LaH2Cl (P6/mmm)

This crystal was modelled from YH2Cl (P6/mmm; itself a randomly generated crystal) by replacing Y by La.

Method
We optimised the atoms and lattice with plane-wave PBE in VASP, keeping the symmetry. We then ran r2SCAN (GPAW) and LDA (GPAW) on the result. For comparison we relaxed it with the machine-learned potential PET-OMAD-S.

Computing times, on virtual CPUs of a shared server
Method | k-points | One run
PBE (VASP) | 12×12×7 | not given
LDA (GPAW) | 12×12×7 | 64 s on 2 CPUs
r2SCAN (GPAW) | 12×12×7 | 3.1 min on 2 CPUs
PET-OMAD-S | n/a | under 1 s on 1 CPU
One run is the wall time to compute the 4-atom cell from scratch, at fixed geometry with those k-points, plus any analysis of its bands, orbitals and charges, which differs between methods.

A machine-learned potential finds that this structure, once disturbed, distorts and gains at least 109 meV per atom.

Structure
The crystal is hexagonal (P6/mmm). Its primitive cell in extended XYZ format, in Å:
4
Lattice="4.1608 0 0 -2.0804 3.6034 0 0 0 5.6083" pbc="T T T"
H 0 2.402 2.804
H 2.08 1.201 2.804
Cl 0 0 0
La 0 0 2.804

La has 2 Cl at 2.80 and 6 H at 2.40 Å.

Properties
Property | Method and value
Band gap (eV) | PBE gives 1.84, r2SCAN gives 2.13, LDA gives 1.46
Formation energy (eV/atom) | PBE gives −1.104, PET-OMAD-S gives −1.039
Volume per atom (Å³) | PBE gives 21.02, PET-OMAD-S gives 20.05
Bulk modulus (GPa) | PBE gives 46
Harmonic-mean electron mass (m_e) | PBE gives 0.835, r2SCAN gives 0.785
Shear modulus (GPa) | PBE gives 14
Highest TO phonon at Γ (cm⁻¹) | PBE gives 1097, PET-OMAD-S gives 1045

In PBE the gap is indirect; the valence edge is mainly H s and La f; the conduction edge is mainly La d.

Stability
At 0 K, PBE finds it unstable, with imaginary vibration at the zone centre (down to 38i cm⁻¹).